Relaxed point defects in Li2In2GeSe6 (Cc)

Each is one defect in a periodic cell, named by the atoms that it adds and removes. Nearby atoms may have rearranged, and its site needn't be the most stable one. Unless it was free, the lattice is the bulk crystal's, which may come from another functional.

One interstitial In atom (Ge6In13Li12Se36, charge +1), loosely relaxed in r2SCAN+rVV10:
67
Lattice="-4.4341 0 11.892 12.7635 0 0.0941 6.3817 11.172 0.047" pbc="T T T"
In 4.392 0.561 0.146
Li 12.804 0.709 0.12
Li 6.243 4.48 0.09
Se 12.758 5.13 0.096
In 10.566 3.746 0.172
In 4.624 8.074 0.217
Li 10.842 7.025 0.551
Se 2.267 1.971 0.675
Se 8.686 5.554 0.708
Se 15.573 9.916 0.897
Se 4.516 5.843 1.555
Se 10.987 9.503 1.567
Se 10.851 1.706 1.72
Li 14.667 5.34 2.085
Li 8.263 1.529 2.18
Li 8.385 9.153 2.178
Ge 2.428 1.782 2.998
Ge 8.818 5.46 3.05
Ge 15.281 9.286 3.156
Se 4.68 1.859 3.613
Se 13.989 7.387 3.63
Se 7.582 3.611 3.699
Se 11.067 5.565 3.671
Se 7.585 11.098 3.734
In 11.728 2.995 3.826
In 5.351 6.77 3.858
Se 4.697 9.308 3.874
In 11.721 10.484 3.895
Se 1.478 3.68 3.993
Se 7.901 7.37 4.043
Se 14.245 11.088 4.232
Li 4.13 3.024 5.914
Se 10.81 1.948 6.031
Se 4.369 5.623 5.967
Li 10.438 6.731 6.002
In 2.134 6.991 6.016
Se 10.758 9.363 6.012
In 8.54 3.214 6.117
Li 4.175 10.485 6.141
In 8.534 10.732 6.178
Se 6.394 1.81 6.602
Se 12.749 5.624 6.743
Se 6.44 9.251 6.696
Se 2.266 1.861 7.384
Se 8.629 5.415 7.537
Se 15.071 9.168 7.571
Li -0.294 2.2 7.974
Li 6.056 5.744 7.999
Li 12.466 9.505 8.017
Ge 6.582 1.893 8.914
Ge 0.153 5.741 8.98
Ge 6.644 9.436 9.005
Se 8.932 9.537 9.463
Se -0.967 0.123 9.623
Se 8.803 1.734 9.612
Se 5.222 3.674 9.61
In 3.142 0.98 9.673
Se 2.384 5.591 9.68
In 3.162 8.108 9.693
In 9.394 4.281 9.759
Se 11.819 7.663 9.845
Se 5.584 0.025 9.877
Se 5.718 7.467 9.925
Se -0.803 3.842 9.969
Se 2.218 1.869 11.935
In 9.175 8.104 11.906
Se 2.451 9.295 11.895

One interstitial In atom (Ge6In13Li12Se36, charge +2, atomic moments summing to 0.6 μB), relaxed in r2SCAN+rVV10:
67
Lattice="-4.4341 0 11.892 12.7635 0 0.0941 6.3817 11.172 0.047" pbc="T T T"
In 4.366 0.649 0.097
Li 12.81 0.712 0.134
In 10.678 3.934 0.162
In 4.579 7.936 0.16
In 13.27 8.363 0.166
Li 10.602 7.125 0.548
Se 2.251 2.025 0.698
Se 8.65 5.558 0.728
Se 15.454 9.733 0.891
Se 11.002 9.552 1.547
Se 10.925 1.842 1.649
Se 4.558 5.748 1.551
Li 14.762 5.233 2.121
Li 8.268 9.06 2.149
Li 8.337 1.546 2.16
Ge 2.444 1.766 3.014
Ge 8.821 5.432 3.074
Ge 15.286 9.221 3.207
Se 4.701 1.854 3.617
Se 14.009 7.328 3.645
Se 7.603 3.572 3.712
Se 11.078 5.57 3.657
Se 7.617 11.055 3.698
In 5.36 6.728 3.846
Se 4.741 9.288 3.791
In 11.74 3.009 3.856
In 11.755 10.508 3.951
Se 1.5 3.639 4.059
Se 7.903 7.339 4.072
Se 14.287 11.074 4.219
Se 10.814 1.923 6.028
Li 4.156 2.993 5.951
Se 4.378 5.604 5.961
Li 10.461 6.722 5.98
In 2.129 6.936 6.046
Se 10.768 9.343 6.025
In 8.554 3.211 6.14
Li 4.186 10.467 6.079
In 8.533 10.705 6.135
Se 6.425 1.79 6.645
Se 12.747 5.57 6.724
Se 6.451 9.224 6.691
Se 2.288 1.784 7.416
Se 8.649 5.456 7.491
Se 15.067 9.161 7.522
Li -0.288 2.202 7.965
Li 6.075 5.781 7.964
Li 12.498 9.564 8.023
Ge 6.59 1.936 8.958
Ge 0.168 5.724 8.955
Ge 6.583 9.434 8.998
Se -1.016 0.128 9.605
Se 5.29 3.759 9.633
Se 2.4 5.587 9.638
Se 8.871 9.406 9.56
In 3.164 0.869 9.682
Se 8.797 1.871 9.701
In 9.442 4.416 9.734
In 3.101 8.119 9.667
Se 11.78 7.619 9.798
Se 5.629 0.039 9.925
Se 5.655 7.474 9.907
Se -0.789 3.84 9.964
Se 2.248 1.821 11.918
Li 1.844 4.43 11.93
Se 2.358 9.272 11.878
Se 8.456 5.456 11.969

Se in place of one Li atom (Ge6In12Li11Se37, charge +1), relaxed in r2SCAN+rVV10:
66
Lattice="-4.4341 0 11.892 12.7635 0 0.0941 6.3817 11.172 0.047" pbc="T T T"
Li 6.438 4.52 0.147
Li 12.757 8.158 0.118
In 10.706 4.247 0.179
In 17.091 7.971 0.258
In 4.524 0.61 0.409
Se 2.238 1.858 0.634
Se 8.655 5.776 0.715
Se 14.98 9.403 0.793
Se 10.876 2.009 1.506
Se 4.478 5.727 1.499
Se 10.929 9.414 1.542
Li 8.327 8.924 1.97
Li 8.356 1.54 2.112
Li 14.653 5.255 2.087
Ge 2.342 1.682 2.966
Ge 8.758 5.487 3.036
Ge 15.135 9.169 3.118
Se 4.613 1.728 3.565
Se 7.473 3.618 3.577
Se 7.556 10.935 3.604
Se 10.998 5.557 3.695
Se 13.901 7.282 3.727
Se 4.609 9.287 3.661
In 11.605 2.991 3.817
In 5.263 6.735 3.78
In 11.698 10.34 3.858
Se 1.413 3.571 3.98
Se 7.79 7.363 4.051
Se 14.193 11.056 4.145
Li 4.131 3.058 5.831
Li 3.996 10.537 5.918
Se 10.641 1.959 5.956
In 8.395 3.212 6.01
Se 4.372 5.638 5.966
Se 10.798 9.18 5.994
In 8.529 10.437 5.972
Li 10.56 6.546 6.056
In 2.079 6.881 6.052
Se 6.288 1.78 6.631
Se 6.302 9.277 6.67
Se 12.821 5.317 6.787
Se 2.53 1.422 7.392
Se 8.543 5.472 7.388
Se 14.975 9.135 7.485
Li 6.018 6.028 8.048
Li 12.46 9.66 8.008
Se 0.353 2.299 8.629
Ge 6.549 2.011 8.941
Ge 6.615 9.517 8.946
Ge 0.156 5.733 8.986
Se 8.804 1.89 9.547
Se -0.789 0.416 9.645
Se 5.36 3.902 9.623
In 9.277 4.465 9.655
Se 2.389 5.597 9.662
Se 11.75 7.637 9.677
In 2.929 8.17 9.692
Se 8.809 9.272 9.672
In 3.209 0.603 9.825
Se 5.733 0.086 10.017
Se 5.505 7.829 10.114
Se -0.939 3.977 10.178
Li 8.223 0.751 11.882
Se 2.33 1.858 11.931
Se 8.531 5.543 11.904
Se 2.133 9.291 11.891

Se in place of one Li atom (Ge6In12Li11Se37, charge +3), relaxed in r2SCAN+rVV10:
66
Lattice="-4.4341 0 11.892 12.7635 0 0.0941 6.3817 11.172 0.047" pbc="T T T"
Se 12.82 1.104 0.116
Li 6.351 4.472 0.125
Se 12.992 5.702 0.134
In 17.045 7.882 0.236
Li 12.696 8.288 0.176
Se 2.214 2.096 0.708
Se 8.553 5.822 0.755
Se 15 9.421 0.799
Se 10.875 2.279 1.518
Se 4.424 5.658 1.499
Se 10.788 9.409 1.545
Li 8.326 0.922 1.629
Li 8.254 8.807 2.108
Li 14.659 5.351 2.197
Ge 2.343 1.712 3.126
Ge 8.789 5.442 3.051
Ge 15.155 9.16 3.131
Se 4.641 1.889 3.468
Se 8.054 3.274 3.508
Se 7.529 10.973 3.629
Se 11.034 5.688 3.671
Se 4.63 9.243 3.67
In 5.189 6.679 3.783
Se 13.915 7.308 3.756
In 11.656 10.473 3.777
In 11.69 3.186 3.988
Se 1.483 3.649 4.065
Se 14.181 11.08 4.052
Se 7.727 7.178 4.193
Li 4.204 2.946 5.938
Se 10.747 9.379 5.947
Se 10.856 1.837 6.031
Se 4.327 5.565 5.957
Li 10.497 6.754 6.015
Li 4.109 10.354 6
In 8.628 3.182 6.107
In 2.095 6.904 6.078
In 8.47 10.633 6.106
Se 6.546 1.706 6.697
Se 12.748 5.462 6.724
Se 6.383 9.183 6.66
Se 2.299 1.716 7.38
Se 8.625 5.459 7.429
Se 14.981 9.126 7.54
Li -0.251 2.164 7.933
Li 6.046 5.968 7.9
Li 12.417 9.652 7.975
Ge 0.2 5.595 8.943
Ge 6.441 1.978 9.003
Ge 6.508 9.403 8.973
Se -1.121 0.117 9.551
Se 5.291 3.906 9.568
In 3.033 0.713 9.659
Se 2.391 5.532 9.659
Se 11.598 7.442 9.683
In 3.051 8.086 9.671
Se 8.727 9.348 9.71
In 9.726 5.239 9.777
Se 8.708 2.1 9.89
Se -0.891 3.764 9.931
Se 5.584 0.08 10.043
Se 5.576 7.511 9.978
Se 2.096 1.811 11.834
In -0.048 0.343 11.905
In 6.245 4.542 11.916
Se 2.136 9.121 11.88

Se in place of one Li atom (Ge6In12Li11Se37, charge -1), relaxed in r2SCAN+rVV10:
66
Lattice="-4.4341 0 11.892 12.7635 0 0.0941 6.3817 11.172 0.047" pbc="T T T"
In 4.298 0.683 0.118
In 10.747 4.169 0.224
In 16.842 7.739 0.299
Se 6.511 8.413 0.641
Se 2.199 2.09 0.678
Se 8.665 5.655 0.741
Se 14.903 9.382 0.778
Se 10.913 1.953 1.549
Se 10.812 9.584 1.51
Se 4.389 5.517 1.591
Li 8.341 1.624 2.04
Li 14.601 5.087 2.034
Li 8.341 9.115 2.313
Ge 2.348 1.813 2.974
Ge 8.738 5.459 3.064
Ge 15.085 9.175 3.101
Se 13.904 7.243 3.638
Se 4.572 1.916 3.704
Se 7.571 3.559 3.733
Se 10.965 5.576 3.743
Se 4.534 9.245 3.734
Se 7.517 11.101 3.702
In 11.594 3.007 3.8
In 5.222 6.699 3.778
In 11.627 10.553 3.793
Se 1.356 3.644 4.048
Se 14.165 11.108 4.046
Se 7.759 7.304 4.134
Se 10.771 1.923 6.019
Li 4.193 2.994 6.039
Se 4.36 5.611 5.984
Li 10.492 6.747 6.036
In 2.079 6.876 5.957
Se 10.75 9.401 5.967
Li 4.126 10.467 5.978
In 8.505 10.748 6.106
In 8.51 3.215 6.192
Se 6.405 1.758 6.716
Se 12.728 5.493 6.725
Se 6.412 9.283 6.666
Se 14.958 9.172 7.248
Se 2.33 1.794 7.43
Se 8.653 5.503 7.478
Li -0.211 2.426 7.846
Li 6.09 5.978 8.02
Li 12.486 9.784 8.009
Ge 0.192 5.796 8.936
Ge 6.593 2.018 9.045
Ge 6.568 9.532 8.986
Se -0.834 0.372 9.488
In 3.069 8.35 9.474
Se 8.864 1.966 9.565
Se 5.4 3.926 9.65
Se 2.435 5.763 9.57
In 3.073 0.773 9.727
Se 11.768 7.694 9.652
Se 8.795 9.379 9.663
In 9.437 4.497 9.76
Se -0.767 3.936 9.987
Se 5.566 7.656 9.969
Se 5.585 0.158 10.051
Se 2.447 10.243 11.084
Se 2.185 1.911 11.901
Li 1.938 4.555 11.906
Se 8.517 5.595 11.933
Li 8.19 8.235 11.978

Se in place of one Li atom (Ge6In12Li11Se37, charge +2, atomic moments summing to 0.6 μB), relaxed in r2SCAN+rVV10:
66
Lattice="-4.4341 0 11.892 12.7635 0 0.0941 6.3817 11.172 0.047" pbc="T T T"
Li 12.757 8.161 0.108
In 10.733 4.242 0.197
Li 6.473 4.589 0.182
In 17.075 7.97 0.268
In 4.569 0.712 0.562
Se 2.228 1.862 0.615
Se 8.705 5.798 0.739
Se 14.969 9.411 0.791
Se 10.904 2.005 1.53
Se 4.476 5.718 1.498
Se 10.948 9.448 1.537
Li 8.339 8.916 1.966
Li 8.373 1.526 2.059
Li 14.674 5.268 2.12
Ge 2.331 1.681 2.951
Ge 8.786 5.492 3.055
Ge 15.137 9.172 3.115
Se 4.632 1.723 3.483
Se 7.542 3.592 3.59
Se 7.541 10.942 3.599
Se 11.02 5.561 3.737
Se 13.892 7.294 3.744
Se 4.613 9.278 3.651
In 11.649 3.015 3.815
In 5.28 6.732 3.77
In 11.727 10.326 3.869
Se 1.45 3.569 4.008
Se 7.804 7.359 4.065
Se 14.216 11.074 4.136
Li 4.13 3.082 5.781
Se 10.64 1.893 5.938
Li 3.972 10.423 5.94
Se 4.397 5.639 5.962
In 2.102 6.859 6.048
Se 10.787 9.233 6.018
In 8.488 10.423 5.969
In 8.388 3.24 6.052
Li 10.577 6.574 6.086
Se 6.283 1.789 6.625
Se 6.283 9.229 6.663
Se 12.837 5.281 6.8
Se 2.438 1.466 7.393
Se 8.584 5.479 7.418
Se 14.945 9.102 7.498
Li 6.035 6.054 8.048
Li 12.445 9.634 8.049
Se 0.079 2.284 8.326
Ge 6.532 2.023 8.938
Ge 6.59 9.513 8.935
Ge 0.187 5.737 8.993
Se -0.789 0.431 9.625
Se 8.787 1.877 9.55
Se 5.39 3.931 9.636
Se 8.792 9.262 9.642
In 9.251 4.448 9.692
Se 2.404 5.587 9.688
Se 11.707 7.585 9.699
In 2.928 8.167 9.708
In 3.172 0.58 9.811
Se 5.697 0.104 10.01
Se -0.903 3.906 10.11
Se 5.501 7.849 10.145
Li 8.215 0.722 11.883
Se 2.326 1.933 11.857
Se 8.567 5.538 11.934
Se 2.115 9.283 11.898

Se in place of one Ge atom (Ge5In12Li12Se37, charge +2), loosely relaxed in r2SCAN+rVV10:
66
Lattice="-4.4341 0 11.892 12.7635 0 0.0941 6.3817 11.172 0.047" pbc="T T T"
In 4.358 0.478 0.115
Li 12.551 0.627 0.113
In 10.766 4.25 0.216
Se 14.98 9.297 0.643
Se 2.171 1.899 0.734
Se 8.579 5.636 0.671
Se 4.488 5.666 1.433
Se 10.855 9.445 1.542
Se 10.935 2.074 1.68
Li 8.296 8.879 1.883
Li 8.318 1.7 2.054
Li 14.696 5.443 2.138
Ge 8.707 5.505 2.992
Ge 15.183 9.262 2.969
Se 2.313 1.885 3.111
Se 10.94 5.669 3.65
Se 4.632 9.344 3.63
Se 4.582 1.897 3.737
Se 7.517 3.627 3.719
In 5.27 6.779 3.67
Se 13.991 7.395 3.704
Se 7.652 11.043 3.72
In 11.703 10.438 3.787
In 11.534 3.138 3.991
Se 7.791 7.424 3.987
Se 14.207 11.145 3.983
Se 1.144 3.915 4.894
Li 10.083 6.845 5.823
Se 4.446 5.651 5.876
In 2.321 7.125 5.973
Se 10.825 9.356 5.983
Li 4.155 10.475 5.959
Se 10.659 1.905 6.082
Li 4.186 2.995 6.204
In 8.421 3.223 6.161
In 8.575 10.644 6.245
Se 12.864 5.59 6.465
Se 6.414 9.243 6.648
Se 6.414 1.668 6.727
Se 2.313 1.696 7.548
Se 8.638 5.438 7.515
Se 15.107 9.237 7.549
Li -0.306 1.961 7.955
Li 6.092 5.865 8
Li 12.531 9.681 8.018
Ge 0.281 5.529 8.833
Ge 6.58 9.388 8.984
Ge 6.591 1.924 9.059
Se 11.788 7.442 9.427
Se 2.507 5.513 9.464
Se -1.064 0.063 9.619
Se 8.829 9.283 9.617
Se 8.838 1.855 9.739
Se 5.41 3.824 9.672
In 3.112 8.102 9.686
In 3.123 0.651 9.803
Se -0.737 3.704 9.846
In 9.486 4.424 9.768
Se 5.643 7.495 9.992
Se 5.658 0.042 10.091
Li 1.902 4.417 11.829
Se 2.112 9.172 11.826
Se 2.159 1.801 11.926
In 12.628 7.835 11.945
Li 8.24 8.121 11.927
Se 8.607 5.531 11.958

Se in place of one Ge atom (Ge5In12Li12Se37, charge +1, atomic moments summing to 0.7 μB), loosely relaxed in r2SCAN+rVV10:
66
Lattice="-4.4341 0 11.892 12.7635 0 0.0941 6.3817 11.172 0.047" pbc="T T T"
In 4.357 0.552 0.083
Li 12.694 8.199 0.128
In 10.741 4.251 0.177
In 17.08 7.908 0.177
Se 2.182 2 0.647
Se 8.596 5.661 0.702
Se 14.996 9.38 0.755
Se 10.895 2.005 1.531
Se 4.498 5.702 1.49
Se 10.836 9.549 1.568
Li 8.333 1.511 1.989
Li 8.277 8.938 2.021
Li 14.697 5.299 2.112
Se 2.394 1.724 3.032
Ge 8.748 5.451 3.016
Ge 15.159 9.181 3.07
Se 4.759 2.037 3.642
Se 7.616 3.514 3.682
Se 10.996 5.557 3.67
Se 13.995 7.28 3.737
Se 4.618 9.284 3.713
Se 7.405 10.946 3.696
In 11.592 3.001 3.832
In 5.277 6.734 3.765
In 11.706 10.58 3.805
Se 1.394 3.626 4.147
Se 7.819 7.328 4.062
Se 14.242 11.089 4.08
Se 10.768 9.412 5.937
Se 10.758 1.884 6.013
Se 4.411 5.628 5.959
Li 10.468 6.748 5.964
Li 4.125 10.424 6.037
Li 4.201 2.999 6.087
In 8.506 3.206 6.149
In 2.169 6.963 6.087
In 8.472 10.63 6.142
Se 12.793 5.515 6.645
Se 6.434 1.722 6.704
Se 6.387 9.178 6.695
Se 2.279 1.709 7.423
Se 8.667 5.454 7.47
Se 15.04 9.181 7.553
Li -0.294 2.141 7.937
Li 6.103 5.916 8.017
Li 12.457 9.631 8.039
Ge 0.181 5.67 8.894
Ge 6.561 1.972 9.025
Ge 6.55 9.419 9.017
Se -1.046 0.147 9.577
Se 5.375 3.875 9.632
Se 2.415 5.577 9.558
Se 11.723 7.554 9.627
In 3.074 0.7 9.707
Se 8.808 1.895 9.686
In 3.057 8.134 9.723
Se 8.784 9.325 9.683
In 9.456 4.465 9.754
Se -0.781 3.791 9.911
Se 5.603 0.086 10.024
Se 5.594 7.544 10.039
Se 2.175 1.846 11.869
Li 1.902 4.471 11.893
Se 8.564 5.562 11.942
Se 2.136 9.234 11.892
Li 8.242 0.68 11.971

Se in place of one In atom (Ge6In11Li12Se37, charge +3), loosely relaxed in r2SCAN+rVV10:
66
Lattice="-4.4341 0 11.892 12.7635 0 0.0941 6.3817 11.172 0.047" pbc="T T T"
Se 6.463 1.945 0.137
Li 6.321 4.572 0.08
In 4.183 0.658 0.151
In 17.122 8.087 0.23
Se 10.502 1.701 0.557
Se 2.109 2.159 0.81
Se 8.621 5.713 0.809
Se 14.919 9.395 0.822
Se 4.475 5.802 1.425
Se 10.768 9.568 1.49
Li 8.217 0.957 1.788
Li 14.701 5.149 1.932
Li 8.292 8.847 2.079
Ge 2.276 1.651 3.089
Ge 8.774 5.227 3.083
Ge 15.091 9.058 3.135
Se 7.917 3.149 3.627
Se 4.501 1.933 3.747
In 5.266 6.701 3.729
Se 13.956 7.115 3.71
Se 4.587 9.244 3.657
Se 11.125 5.231 3.784
In 11.581 10.525 3.761
Se 7.511 10.923 3.757
Se 11.648 2.878 4.036
Se 7.87 7.118 4.135
Se 14.133 10.953 4.141
Se 1.191 3.48 4.292
Se 4.4 5.527 5.876
Se 10.758 9.313 5.913
Li 4.281 10.314 5.991
In 2.173 6.866 6.068
Se 10.946 2.021 6.185
Li 4.322 2.889 6.17
In 8.447 3.11 6.192
Li 10.549 6.706 6.169
In 8.533 10.63 6.197
Se 6.451 1.453 6.744
Se 6.461 9.144 6.741
Se 12.79 5.518 6.827
Se 8.655 5.405 7.407
Se 2.368 1.729 7.47
Se 15.191 9.12 7.477
Li 12.691 9.583 7.619
Li 6.156 6.3 7.764
Li -0.06 2.525 8.087
Ge 6.581 2.152 8.967
Ge 0.171 5.882 9.038
Ge 6.567 9.537 9.05
Se 5.334 4.088 9.252
Se -0.968 0.334 9.533
Se 8.844 1.96 9.531
Se 11.845 7.88 9.627
In 9.443 4.535 9.743
Se 2.416 5.664 9.658
In 3.085 8.202 9.746
Se 8.827 9.449 9.708
In 2.84 0.849 9.86
Se -0.813 4.034 10.107
Se 5.629 7.649 10.062
Se 5.554 0.515 10.461
In 6.118 4.328 11.709
Li 8.512 0.73 11.845
Se 8.41 5.522 11.912
Se 2.215 9.326 11.923
Li 8.183 8.224 11.972

Se in place of one In atom (Ge6In11Li12Se37, charge +1), loosely relaxed in r2SCAN+rVV10:
66
Lattice="-4.4341 0 11.892 12.7635 0 0.0941 6.3817 11.172 0.047" pbc="T T T"
Li 6.371 4.525 0.096
In 10.728 4.254 0.182
In 17.118 7.941 0.221
Se 4.384 0.593 0.382
Se 2.134 1.851 0.598
Se 8.634 5.724 0.748
Se 15.046 9.431 0.782
Se 4.486 5.733 1.52
Se 10.893 9.307 1.496
Se 10.89 2.025 1.551
Li 8.276 8.907 2.019
Li 8.328 1.562 2.069
Li 14.676 5.328 2.116
Ge 2.348 1.695 2.946
Ge 8.757 5.492 3.072
Ge 15.16 9.189 3.102
Se 4.648 1.724 3.41
Se 7.559 3.591 3.674
Se 10.996 5.592 3.739
Se 13.915 7.319 3.735
Se 4.61 9.308 3.732
Se 7.557 10.976 3.652
In 11.668 3.048 3.824
In 5.277 6.761 3.792
In 11.658 10.325 3.808
Se 1.473 3.602 3.969
Se 7.8 7.373 4.102
Se 14.163 11.065 4.094
Li 4.177 2.992 5.857
Se 4.378 5.616 5.944
Li 3.893 10.534 5.946
Se 10.755 1.935 5.992
Se 10.708 9.341 6.011
In 8.49 3.238 6.111
Li 10.523 6.688 6.083
In 2.117 6.913 6.064
In 8.466 10.7 6.109
Se 6.39 1.762 6.624
Se 12.784 5.452 6.727
Se 6.228 9.533 6.828
Se 2.326 1.768 7.396
Se 8.639 5.457 7.491
Se 15.003 9.131 7.547
Li -0.228 2.385 7.836
Li 6.067 5.885 7.994
Li 12.46 9.618 8.029
Ge 6.553 1.984 8.944
Ge 0.173 5.689 8.956
Ge 6.606 9.425 9.129
In 3.1 0.694 9.64
Se 8.796 1.849 9.601
Se 5.374 3.87 9.635
Se 2.409 5.552 9.623
Se 8.865 9.295 9.608
In 9.444 4.411 9.744
Se 11.759 7.592 9.678
In 3.04 8.096 9.712
Se 5.625 0.096 9.979
Se -0.846 0.199 9.96
Se -0.79 3.807 9.961
Se 5.594 7.528 10.012
Li 8.094 0.638 11.85
Se 2.222 1.829 11.818
Se 8.577 5.516 11.937
Se 2.179 9.244 11.882
Li 8.426 8.156 11.966

Se in place of one In atom (Ge6In11Li12Se37, charge +2, atomic moments summing to 0.6 μB), loosely relaxed in r2SCAN+rVV10:
66
Lattice="-4.4341 0 11.892 12.7635 0 0.0941 6.3817 11.172 0.047" pbc="T T T"
Se 6.433 1.938 0.143
Li 12.644 8.218 0.112
In 4.17 0.62 0.177
In 17.105 8.076 0.231
Se 10.48 1.73 0.606
Se 2.117 2.137 0.822
Se 8.487 5.65 0.763
Se 14.931 9.426 0.827
Se 4.426 5.793 1.424
Se 10.792 9.537 1.509
Li 8.195 1.082 1.852
Li 14.647 5.138 1.99
Li 8.306 8.831 2.07
Ge 2.261 1.673 3.116
Ge 8.812 5.313 3.06
Ge 15.119 9.108 3.141
Se 11.119 5.569 3.517
Se 4.614 9.278 3.645
Se 8.074 3.184 3.665
In 5.227 6.717 3.72
Se 14.023 7.154 3.728
Se 7.595 10.876 3.747
Se 4.502 1.934 3.767
In 11.564 10.531 3.784
Se 11.6 3.002 4.078
Se 7.801 7.149 4.11
Se 14.122 10.986 4.139
Se 1.159 3.49 4.273
Se 4.417 5.546 5.895
Li 10.538 6.668 5.918
Se 10.78 9.296 5.94
Li 4.307 10.292 5.991
In 2.175 6.855 6.097
Se 10.984 1.765 6.204
Li 4.345 2.893 6.188
In 8.62 2.971 6.241
In 8.551 10.614 6.202
Se 6.483 1.443 6.771
Se 12.755 5.535 6.771
Se 6.485 9.115 6.761
Se 8.722 5.332 7.368
Se 2.358 1.717 7.477
Se 15.201 9.122 7.484
Li 12.708 9.628 7.638
Li 6.228 6.265 7.745
Li -0.141 2.442 8.04
Ge 6.586 2.161 8.987
Ge 0.138 5.876 8.981
Ge 6.565 9.523 9.066
Se 5.365 4.11 9.264
Se -0.991 0.299 9.564
Se 8.824 1.953 9.618
Se 2.384 5.653 9.605
Se 11.842 7.878 9.627
In 9.433 4.526 9.742
In 3.082 8.182 9.745
Se 8.82 9.441 9.735
In 2.822 0.844 9.869
Se -0.813 4.016 10.064
Se 5.626 7.628 10.064
Se 5.527 0.555 10.485
In 6.092 4.355 11.753
Li 8.479 0.735 11.929
Li 1.789 4.541 11.913
Se 8.41 5.527 11.909
Se 2.207 9.311 11.921

Li in place of one Se atom (Ge6In12Li13Se35, charge +1), loosely relaxed in r2SCAN+rVV10:
66
Lattice="-4.4341 0 11.892 12.7635 0 0.0941 6.3817 11.172 0.047" pbc="T T T"
Se 6.506 1.833 0.082
Li 6.407 4.461 0.126
In 17.201 7.85 0.207
Li 12.774 8.273 0.15
In 4.21 0.523 0.368
Li 13.21 3.047 0.729
Se 8.55 5.848 0.814
Se 15.111 9.321 0.81
Se 10.746 2.179 1.432
Se 4.555 5.673 1.537
Se 10.955 9.38 1.639
Li 14.754 5.71 1.928
Li 8.213 1.573 2.055
Li 8.373 8.9 2.147
Ge 2.762 1.449 2.497
Se 1.51 3.469 2.936
Ge 8.829 5.457 3.118
Ge 15.251 9.153 3.142
Se 7.677 11.05 3.566
In 11.783 2.983 3.73
Se 7.572 3.574 3.692
Se 11.103 5.535 3.688
Se 4.726 9.251 3.69
In 5.364 6.696 3.819
Se 13.981 7.307 3.809
Se 4.634 1.777 3.902
In 11.772 10.431 3.893
Se 14.308 11.078 4.079
Se 7.887 7.312 4.201
Se 10.923 1.881 5.907
Se 4.436 5.53 5.947
In 8.642 3.166 6.046
Li 10.673 6.662 6.04
Se 10.798 9.31 6.034
Li 4.109 10.423 5.959
In 8.586 10.733 6.044
In 2.195 6.837 6.115
Li 4.364 2.842 6.234
Se 12.882 5.329 6.73
Se 6.414 9.401 6.733
Se 6.717 1.587 6.822
Se 8.716 5.412 7.393
Se 2.316 1.739 7.48
Se 15.05 9.105 7.517
Li 6.135 5.994 7.893
Li -0.257 2.127 7.994
Li 12.498 9.612 8.013
Ge 0.203 5.64 8.961
Ge 6.631 2.002 9.117
Ge 6.542 9.511 9.073
Se 5.321 3.894 9.504
In 9.477 4.47 9.658
Se 2.416 5.585 9.697
Se 11.764 7.544 9.672
In 3.07 8.15 9.71
Se 8.777 9.349 9.731
Se -1.092 0.182 9.788
In 2.963 0.732 9.799
Se 5.599 7.548 9.942
Se 5.535 0.095 9.952
Se -0.813 3.773 9.988
Se 8.767 1.935 10.115
Se 8.489 5.592 11.815
Li 7.205 0.21 11.907
In 6.116 4.444 11.93
Se 2.211 9.24 11.921

Li in place of one Se atom (Ge6In12Li13Se35, charge +3), loosely relaxed in r2SCAN+rVV10:
66
Lattice="-4.4341 0 11.892 12.7635 0 0.0941 6.3817 11.172 0.047" pbc="T T T"
Li 6.307 4.56 0.094
In 17.128 7.855 0.163
Li 12.727 8.035 0.253
Li 13.231 2.931 0.704
Se 8.523 5.817 0.775
Se 15.026 9.295 0.799
Se 10.8 2.104 1.447
Se 4.489 5.694 1.523
Se 10.924 9.381 1.662
Li 14.741 5.865 1.943
Li 8.33 8.785 1.914
Li 8.318 1.583 2.019
Se 1.328 3.648 3.122
Ge 8.775 5.511 3.089
Ge 15.208 9.198 3.13
Ge 2.457 1.724 3.485
Se 4.7 1.892 3.592
Se 7.645 3.569 3.702
Se 11.035 5.589 3.693
Se 4.68 9.299 3.689
In 11.545 3.035 3.789
In 5.308 6.745 3.774
Se 13.92 7.387 3.843
Se 7.542 11.074 3.776
In 11.787 10.444 3.871
Se 14.281 11.148 4.048
Se 7.828 7.392 4.096
Se 4.434 5.55 5.905
Se 10.888 1.874 5.977
Se 10.842 9.295 5.998
Li 4.16 10.398 5.997
Li 4.49 2.928 6.135
In 8.622 3.194 6.105
Li 10.666 6.615 6.084
In 2.187 6.841 6.117
In 8.608 10.566 6.234
Se 12.883 5.308 6.715
Se 6.467 9.196 6.745
Se 6.688 1.59 6.762
Se 2.348 1.751 7.333
Se 8.676 5.43 7.444
Se 15.091 9.104 7.522
Li 6.083 6.007 7.902
Li -0.232 2.175 7.991
Li 12.55 9.511 7.986
Ge 0.175 5.631 8.945
Ge 6.462 9.49 9.048
Ge 6.674 1.931 9.069
Se 5.232 3.737 9.526
Se 11.686 7.518 9.634
In 3.271 1.11 9.672
In 9.509 4.454 9.67
Se 2.403 5.571 9.653
In 3.066 8.118 9.709
Se -1.09 0.204 9.781
Se 11.99 11.164 9.931
Se -0.789 3.763 10.015
Se 5.611 7.535 10.012
Se 8.638 9.641 10.006
Se 8.801 1.893 10.052
Li 7.317 0.245 11.808
In 7.056 11.14 11.761
Se 2.275 1.979 11.907
In 6.061 4.344 11.942
Se 8.466 5.443 11.871
Se 2.151 9.219 11.886
